Relaxed surfaces of Fe5AlS8 (P3m1)

Miller indices refer to the conventional cell with roughly a = 3.6 Å, c = 24.0 Å. A slab's termination, or an adsorbate's site, needn't be the most stable one. Unless it was free, the lattice is the bulk crystal's, which may come from another functional.

A (0001) slab (2 Al, 10 Fe and 16 S atoms), relaxed in r2SCAN with the first 16 atoms held:
28
Lattice="3.6198 0 0 0 6.3284 0 0 0 34.9927" pbc="T T F"
Fe 0 0.233 11.388
Fe 1.81 3.397 11.388
S 1.81 1.273 12.661
S 0 4.438 12.661
Fe 1.81 1.335 14.885
Fe 0 4.5 14.885
S 0 2.441 15.72
S 1.81 5.605 15.72
S 1.81 1.384 19.143
S 0 4.548 19.143
Al 0 2.446 20.101
Al 1.81 5.61 20.101
S 0 2.437 22.283
S 1.81 5.601 22.283
Fe 0 0.34 23.647
Fe 1.81 3.504 23.647
S 1.81 1.188 7.064
S 0 4.352 7.064
Fe 0 2.294 7.891
Fe 1.81 5.458 7.891
S 0 2.358 10.119
S 1.81 5.523 10.119
S 1.81 1.354 24.872
S 0 4.518 24.872
Fe 1.81 1.381 27.111
Fe 0 4.545 27.111
S 0 2.483 27.928
S 1.81 5.647 27.928

A (0001) slab (2 Al, 10 Fe and 16 S atoms), relaxed in r2SCAN with the first 16 atoms held:
28
Lattice="3.6198 0 0 0 6.3284 0 0 0 34.9444" pbc="T T F"
Fe 0 0.057 11.574
Fe 1.81 3.222 11.574
S 1.81 1.072 12.798
S 0 4.237 12.798
Fe 1.81 1.098 15.036
Fe 0 4.263 15.036
S 0 2.202 15.85
S 1.81 5.366 15.85
S 1.81 1.184 19.224
S 0 4.348 19.224
Fe 0 2.291 20.047
Fe 1.81 5.455 20.047
S 0 2.357 22.274
S 1.81 5.521 22.274
Fe 0 0.233 23.542
Fe 1.81 3.397 23.542
S 1.81 1.103 7.052
S 0 4.267 7.052
Al 0 2.164 8.031
Al 1.81 5.328 8.031
S 0 2.151 10.199
S 1.81 5.315 10.199
S 1.81 1.27 24.816
S 0 4.435 24.816
Fe 1.81 1.345 27.043
Fe 0 4.509 27.043
S 0 2.453 27.871
S 1.81 5.618 27.871
